Relaxed crystal structures

Sc4In2O (I4/mmm), relaxed in HSE06:
{"group": "I4/mmm", "cell": {"a": 4.325, "c": 15.324}, "sites": [["Sc", "4c", 0, 0.5, 0], ["Sc", "4e", 0, 0, 0.1614], ["In", "4e", 0, 0, 0.3593], ["O", "2a", 0, 0, 0]]}

HgCd2O3 (R-3m), relaxed in HSE06:
{"group": "R-3m", "cell": {"a": 3.437, "c": 26.727}, "sites": [["Hg", "3a", 0, 0, 0], ["Cd", "6c", 0, 0, 0.2161], ["O", "3b", 0, 0, 0.5], ["O", "6c", 0, 0, 0.0734]]}

Hg4Te3S (P-4m2), relaxed in HSE06:
{"group": "P-4m2", "cell": {"a": 4.54, "c": 12.752}, "sites": [["Hg", "2g", 0, 0.5, 0.1324], ["Hg", "2g", 0, 0.5, 0.605], ["Te", "1a", 0, 0, 0], ["Te", "2f", 0.5, 0.5, 0.2642], ["S", "1d", 0, 0, 0.5]]}

Hg4Te3S (P-43m), relaxed in HSE06:
{"group": "P-43m", "cell": {"a": 6.408}, "sites": [["Hg", "4e", 0.2366, 0.2366, 0.2366], ["Te", "3c", 0, 0.5, 0.5], ["S", "1a", 0, 0, 0]]}
